Relaxed structures: P63/mcm Ti5Si3(10-10) on Cmcm ZrSi(001)

2 cells of Ti5Si3(10-10) on 4 of ZrSi(001), with [1-210] along [100]; the film is strained by +1.1% and −2.7% in the plane and +0.1% along its normal. The learned potential PET-MAD placed the film on the substrate, for up to three pairs of terminations. DFT then relaxed up to 6 Å on each side of the interface, with the rest of the substrate held and the rest of the film rigid, and the same atoms of each slab alone.

The strained slab of P63/mcm Ti5Si3(10-10) alone (24 Si and 40 Ti atoms), relaxed in r2SCAN+rVV10:
64
Lattice="-7.5257 0 0 0 -9.9327 0 0 0 25.6" pbc="T T F"
Ti -2.775 -8.888 7.218
Ti -0.778 -6.408 7.218
Ti -2.775 -3.922 7.218
Ti -0.778 -1.441 7.218
Ti -5.54 -7.648 7.644
Ti -5.54 -5.165 7.64
Ti -5.54 -2.681 7.644
Ti -5.54 -0.198 7.64
Si -0.289 -8.89 7.935
Si -3.265 -6.405 7.933
Si -0.289 -3.924 7.935
Si -3.265 -1.439 7.933
Si -4.079 -8.89 9.418
Si -7.002 -6.405 9.418
Si -4.079 -3.924 9.418
Si -7.002 -1.439 9.418
Ti -1.777 -7.648 9.724
Ti -1.777 -5.165 9.725
Ti -1.777 -2.682 9.724
Ti -1.777 -0.198 9.725
Ti -6.475 -8.889 10.328
Ti -4.605 -6.406 10.328
Ti -6.475 -3.922 10.328
Ti -4.605 -1.44 10.328
Ti -3.646 -8.89 11.91
Si -0.97 -8.889 11.902
Ti -7.433 -6.406 11.909
Si -2.584 -6.408 11.903
Ti -3.646 -3.924 11.91
Si -0.97 -3.922 11.902
Ti -7.433 -1.439 11.909
Si -2.584 -1.441 11.903
Ti -6.465 -8.884 13.507
Ti -4.611 -6.412 13.511
Ti -6.465 -3.918 13.507
Ti -4.611 -1.446 13.511
Ti -1.775 -7.648 14.04
Ti -1.776 -5.165 14.041
Ti -1.775 -2.682 14.04
Ti -1.776 -0.199 14.041
Si -4.052 -8.891 14.436
Si -7.027 -6.404 14.433
Si -4.052 -3.925 14.436
Si -7.027 -1.438 14.433
Si -0.307 -8.89 15.799
Si -3.248 -6.41 15.802
Si -0.307 -3.924 15.799
Si -3.248 -1.444 15.802
Ti -5.541 -7.649 16.195
Ti -5.54 -5.167 16.194
Ti -5.541 -2.682 16.195
Ti -5.54 -0.2 16.194
Ti -2.725 -8.893 16.771
Ti -0.825 -6.407 16.768
Ti -2.725 -3.926 16.771
Ti -0.825 -1.441 16.768
Ti -7.401 -8.888 18.237
Ti -3.682 -6.408 18.237
Ti -7.401 -3.922 18.237
Ti -3.682 -1.442 18.237
Si -4.74 -8.893 18.354
Si -6.338 -6.403 18.357
Si -4.74 -3.926 18.354
Si -6.338 -1.437 18.357

The interface (52 Si, 40 Ti and 28 Zr atoms), relaxed in r2SCAN+rVV10:
120
Lattice="-7.5257 0 0 0 -9.9327 0 0 0 38.4" pbc="T T F"
Si -5.647 -9.308 6.845
Si -1.884 -9.308 6.845
Si -3.766 -4.341 6.845
Si -0.003 -4.341 6.845
Zr -5.646 -6.405 7.034
Zr -1.883 -6.405 7.034
Zr -3.765 -1.439 7.034
Zr -0.002 -1.439 7.034
Zr -3.763 -8.49 8.754
Zr -0.001 -8.49 8.754
Si -3.763 -5.729 8.794
Si -0.001 -5.729 8.794
Zr -5.645 -3.524 8.754
Zr -1.882 -3.524 8.754
Si -5.645 -0.762 8.794
Si -1.882 -0.762 8.794
Si -5.646 -9.154 10.655
Si -1.883 -9.154 10.655
Zr -5.644 -6.412 10.659
Zr -1.881 -6.412 10.659
Si -3.765 -4.188 10.655
Si -0.002 -4.188 10.655
Zr -3.763 -1.445 10.659
Zr 0 -1.445 10.659
Zr -3.763 -8.488 12.517
Zr 0 -8.488 12.517
Si -3.763 -5.739 12.517
Si 0 -5.739 12.517
Zr -5.644 -3.522 12.517
Zr -1.881 -3.522 12.517
Si -5.644 -0.772 12.517
Si -1.881 -0.772 12.517
Si -5.637 -9.162 14.394
Si -1.887 -9.137 14.388
Zr -5.637 -6.391 14.386
Zr -1.885 -6.399 14.389
Si -3.752 -4.193 14.416
Si -0.017 -4.178 14.4
Zr -7.511 -1.43 14.367
Zr -3.768 -1.435 14.368
Zr -7.492 -8.495 16.246
Si -1.873 -0.774 16.207
Zr -3.805 -8.502 16.293
Si -3.755 -5.739 16.317
Si -0.001 -5.705 16.276
Zr -5.666 -3.524 16.256
Zr -1.866 -3.536 16.344
Si -5.637 -0.744 16.299
Zr -3.716 -1.399 18.037
Si -1.832 -9.214 18.061
Zr -5.696 -6.376 18.111
Zr -0.02 -1.364 18.085
Zr -1.803 -6.383 18.163
Si -3.878 -4.117 18.218
Si -7.459 -4.224 18.345
Si -5.758 -9.139 18.492
Si -7.404 -7.639 20.063
Si -4.33 -5.346 20.192
Ti -2.054 -3.913 20.158
Si -7.273 -2.705 20.339
Si -4.404 -0.285 20.308
Ti -2.155 -8.945 20.533
Ti -2.041 -1.417 20.545
Ti -6.907 -5.239 20.838
Ti -2.111 -6.478 20.905
Ti -4.781 -2.774 20.879
Ti -4.944 -7.736 21.037
Ti -6.855 -0.231 21.059
Si -2.885 -2.795 22.621
Si -2.992 -7.85 22.74
Ti -0.188 -7.652 22.666
Ti -4.011 -5.235 22.692
Si -1.239 -5.005 22.659
Ti -0.19 -2.641 22.749
Ti -4.013 -0.314 22.75
Si -1.296 -0.18 22.706
Ti -4.965 -7.705 24.305
Ti -6.781 -5.191 24.287
Ti -4.926 -2.734 24.26
Ti -6.786 -0.223 24.28
Ti -2.097 -6.436 24.72
Ti -2.107 -3.955 24.845
Ti -2.109 -1.489 24.809
Ti -2.102 -8.936 24.88
Si -7.348 -7.686 25.221
Si -4.384 -5.204 25.222
Si -7.348 -2.72 25.221
Si -4.384 -0.238 25.222
Si -3.586 -7.689 26.607
Si -0.62 -5.205 26.605
Si -3.586 -2.723 26.607
Si -0.62 -0.238 26.605
Ti -5.866 -8.93 26.983
Ti -5.866 -6.445 26.985
Ti -5.866 -3.963 26.983
Ti -5.866 -1.479 26.985
Ti -1.173 -7.69 27.534
Ti -3.031 -5.207 27.533
Ti -1.173 -2.723 27.534
Ti -3.031 -0.241 27.533
Si -6.684 -7.689 29.138
Ti -3.955 -7.687 29.096
Si -5.047 -5.201 29.137
Ti -0.251 -5.207 29.095
Si -6.684 -2.723 29.138
Ti -3.955 -2.721 29.096
Si -5.047 -0.234 29.137
Ti -0.251 -0.241 29.095
Ti -1.147 -7.679 30.77
Ti -3.058 -5.192 30.77
Ti -1.147 -2.713 30.77
Ti -3.058 -0.226 30.77
Ti -5.865 -8.926 31.293
Ti -5.871 -6.44 31.288
Ti -5.865 -3.959 31.293
Ti -5.871 -1.474 31.288
Si -3.59 -7.675 31.637
Si -0.62 -5.195 31.636
Si -3.59 -2.708 31.637
Si -0.62 -0.229 31.636

The strained slab of P63/mcm Ti5Si3(10-10) alone (24 Si and 40 Ti atoms), relaxed in r2SCAN+rVV10:
64
Lattice="-7.5257 0 0 0 -9.9327 0 0 0 25.6" pbc="T T F"
Si -7.355 -7.684 7.067
Si -4.389 -5.202 7.067
Si -7.355 -2.718 7.067
Si -4.389 -0.235 7.067
Ti -2.108 -8.928 7.419
Ti -2.111 -6.444 7.421
Ti -2.108 -3.962 7.419
Ti -2.111 -1.478 7.421
Ti -4.948 -7.685 7.981
Ti -6.797 -5.202 7.981
Ti -4.948 -2.719 7.982
Ti -6.797 -0.235 7.981
Si -2.94 -7.688 9.563
Ti -0.25 -7.686 9.606
Ti -3.967 -5.204 9.606
Si -1.278 -5.202 9.563
Si -2.94 -2.721 9.563
Ti -0.25 -2.719 9.606
Ti -3.967 -0.238 9.606
Si -1.278 -0.236 9.563
Ti -4.952 -7.686 11.168
Ti -6.79 -5.202 11.167
Ti -4.952 -2.72 11.168
Ti -6.79 -0.236 11.167
Ti -2.108 -8.928 11.716
Ti -2.109 -6.445 11.715
Ti -2.108 -3.962 11.716
Ti -2.109 -1.478 11.715
Si -7.354 -7.685 12.109
Si -4.389 -5.203 12.11
Si -7.354 -2.719 12.109
Si -4.389 -0.236 12.11
Si -3.591 -7.688 13.495
Si -0.626 -5.203 13.492
Si -3.591 -2.721 13.495
Si -0.626 -0.237 13.492
Ti -5.871 -8.928 13.87
Ti -5.872 -6.444 13.872
Ti -5.871 -3.962 13.87
Ti -5.872 -1.478 13.872
Ti -1.178 -7.688 14.421
Ti -3.036 -5.206 14.421
Ti -1.178 -2.722 14.421
Ti -3.036 -0.24 14.421
Si -6.69 -7.688 16.025
Ti -3.96 -7.686 15.983
Si -5.052 -5.199 16.024
Ti -0.256 -5.205 15.982
Si -6.69 -2.721 16.025
Ti -3.96 -2.72 15.983
Si -5.052 -0.233 16.024
Ti -0.256 -0.239 15.982
Ti -1.153 -7.678 17.658
Ti -3.063 -5.191 17.657
Ti -1.153 -2.711 17.658
Ti -3.063 -0.224 17.657
Ti -5.87 -8.924 18.181
Ti -5.876 -6.439 18.175
Ti -5.87 -3.958 18.181
Ti -5.876 -1.472 18.175
Si -3.595 -7.673 18.524
Si -0.625 -5.193 18.523
Si -3.595 -2.707 18.524
Si -0.625 -0.227 18.523

The interface (52 Si, 40 Ti and 28 Zr atoms), relaxed in r2SCAN+rVV10:
120
Lattice="-7.5257 0 0 0 -9.9327 0 0 0 38.4" pbc="T T F"
Si -5.647 -9.308 6.981
Si -1.884 -9.308 6.981
Si -3.766 -4.341 6.981
Si -0.003 -4.341 6.981
Zr -5.646 -6.405 7.171
Zr -1.883 -6.405 7.171
Zr -3.765 -1.439 7.171
Zr -0.002 -1.439 7.171
Zr -3.763 -8.49 8.89
Zr -0.001 -8.49 8.89
Si -3.763 -5.729 8.931
Si -0.001 -5.729 8.931
Zr -5.645 -3.524 8.89
Zr -1.882 -3.524 8.89
Si -5.645 -0.762 8.931
Si -1.882 -0.762 8.931
Si -5.646 -9.154 10.791
Si -1.883 -9.154 10.791
Zr -5.644 -6.412 10.795
Zr -1.881 -6.412 10.795
Si -3.765 -4.188 10.791
Si -0.002 -4.188 10.791
Zr -3.763 -1.445 10.795
Zr 0 -1.445 10.795
Zr -3.763 -8.488 12.654
Zr 0 -8.488 12.654
Si -3.763 -5.739 12.654
Si 0 -5.739 12.654
Zr -5.644 -3.522 12.654
Zr -1.881 -3.522 12.654
Si -5.644 -0.772 12.654
Si -1.881 -0.772 12.654
Si -5.631 -9.152 14.538
Si -1.902 -9.166 14.531
Zr -5.642 -6.401 14.526
Zr -1.912 -6.404 14.517
Si -7.519 -4.177 14.534
Si -3.771 -4.19 14.531
Zr -7.514 -1.427 14.518
Zr -3.752 -1.445 14.5
Zr -0.034 -8.525 16.382
Si -0.056 -5.753 16.373
Zr -5.631 -3.551 16.441
Zr -1.891 -3.534 16.38
Si -5.557 -0.776 16.397
Si -1.926 -0.777 16.43
Zr -3.75 -8.49 16.465
Si -3.762 -5.685 16.46
Zr -7.47 -1.466 18.104
Zr -5.729 -6.394 18.157
Si -5.763 -9.175 18.296
Zr -1.877 -6.484 18.277
Si -1.938 -9.246 18.431
Si -3.573 -4.235 18.436
Si -0.025 -4.247 18.358
Zr -3.788 -1.367 18.427
Si -7.298 -7.828 20.232
Ti -4.41 -8.246 20.322
Ti -5.159 -3.359 20.277
Si -5.864 -0.746 20.266
Si -0.207 -2.914 20.427
Si -5.696 -5.86 20.646
Ti -0.719 -5.44 20.586
Ti -1.16 -0.518 20.557
Ti -1.87 -8.001 21.924
Ti -3.836 -0.649 21.934
Ti -3.704 -5.599 22.03
Ti -2.014 -3.038 22.092
Ti -6.652 -9.303 22.377
Ti -6.662 -4.325 22.528
Ti -6.699 -1.824 22.57
Ti -6.652 -6.862 22.672
Si -4.325 -8.117 22.902
Si -4.413 -3.114 22.853
Si -1.375 -5.534 23.006
Si -1.429 -0.533 23.002
Si -0.628 -8.126 24.306
Si -5.164 -5.553 24.316
Si -0.624 -3.111 24.323
Si -5.185 -0.572 24.28
Ti -2.912 -9.303 24.729
Ti -2.89 -6.819 24.683
Ti -2.913 -4.324 24.706
Ti -2.93 -1.858 24.676
Ti -5.719 -8.056 25.224
Ti -5.73 -3.079 25.231
Ti -0.043 -5.59 25.284
Ti -0.051 -0.628 25.266
Si -3.718 -8.06 26.844
Ti -1.021 -8.05 26.844
Ti -4.791 -5.589 26.844
Si -2.096 -5.574 26.843
Si -3.718 -3.093 26.844
Ti -1.021 -3.083 26.844
Ti -4.791 -0.622 26.844
Si -2.096 -0.608 26.843
Ti -5.738 -8.061 28.414
Ti -0.075 -5.573 28.412
Ti -5.738 -3.095 28.414
Ti -0.075 -0.606 28.412
Ti -2.907 -9.301 29.01
Ti -2.907 -6.817 29.01
Ti -2.907 -4.334 29.01
Ti -2.907 -1.851 29.01
Si -0.604 -8.055 29.326
Si -5.21 -5.575 29.327
Si -0.604 -3.089 29.326
Si -5.21 -0.608 29.327
Si -4.387 -8.058 30.823
Si -1.423 -5.575 30.817
Si -4.387 -3.092 30.823
Si -1.423 -0.609 30.817
Ti -6.67 -9.298 31.091
Ti -6.671 -6.819 31.095
Ti -6.67 -4.332 31.091
Ti -6.671 -1.853 31.095
Ti -1.925 -8.059 31.521
Ti -3.885 -5.574 31.519
Ti -1.925 -3.093 31.521
Ti -3.885 -0.607 31.519

The strained slab of P63/mcm Ti5Si3(10-10) alone (24 Si and 40 Ti atoms), relaxed in r2SCAN+rVV10:
64
Lattice="-7.5257 0 0 0 -9.9327 0 0 0 25.6" pbc="T T F"
Si -7.468 -8.199 7.218
Si -5.905 -5.454 7.218
Si -7.467 -3.233 7.218
Si -5.905 -0.488 7.218
Ti -4.812 -7.991 7.336
Ti -1.037 -5.663 7.336
Ti -4.812 -3.025 7.336
Ti -1.036 -0.697 7.336
Ti -1.971 -8.082 8.826
Ti -3.876 -5.572 8.826
Ti -1.971 -3.115 8.826
Ti -3.876 -0.606 8.826
Ti -6.686 -6.827 9.337
Ti -6.686 -1.86 9.337
Ti -6.686 -9.31 9.424
Ti -6.686 -4.344 9.424
Si -4.393 -8.054 9.788
Si -1.454 -5.6 9.788
Si -4.393 -3.088 9.788
Si -1.454 -0.634 9.788
Si -0.644 -8.05 11.15
Si -0.644 -3.084 11.15
Si -5.203 -5.604 11.15
Si -5.203 -0.637 11.15
Ti -2.923 -9.31 11.536
Ti -2.924 -6.827 11.546
Ti -2.923 -4.343 11.536
Ti -2.924 -1.86 11.546
Ti -5.766 -8.074 12.099
Ti -0.08 -5.58 12.099
Ti -5.766 -3.108 12.099
Ti -0.08 -0.613 12.099
Si -3.734 -8.069 13.684
Ti -1.037 -8.059 13.684
Ti -4.807 -5.598 13.685
Si -2.112 -5.583 13.683
Si -3.734 -3.103 13.684
Ti -1.037 -3.092 13.684
Ti -4.807 -0.631 13.685
Si -2.112 -0.617 13.683
Ti -5.754 -8.07 15.255
Ti -0.092 -5.582 15.253
Ti -5.754 -3.104 15.255
Ti -0.092 -0.615 15.253
Ti -2.923 -9.31 15.851
Ti -2.924 -6.826 15.851
Ti -2.923 -4.343 15.851
Ti -2.924 -1.86 15.851
Si -0.62 -8.064 16.166
Si -5.227 -5.584 16.168
Si -0.62 -3.098 16.166
Si -5.227 -0.617 16.168
Si -4.404 -8.067 17.663
Si -1.44 -5.585 17.657
Si -4.404 -3.101 17.663
Si -1.44 -0.618 17.657
Ti -6.686 -9.307 17.932
Ti -6.687 -6.828 17.936
Ti -6.686 -4.341 17.932
Ti -6.687 -1.862 17.936
Ti -1.942 -8.068 18.362
Ti -3.902 -5.583 18.36
Ti -1.942 -3.102 18.362
Ti -3.902 -0.616 18.36
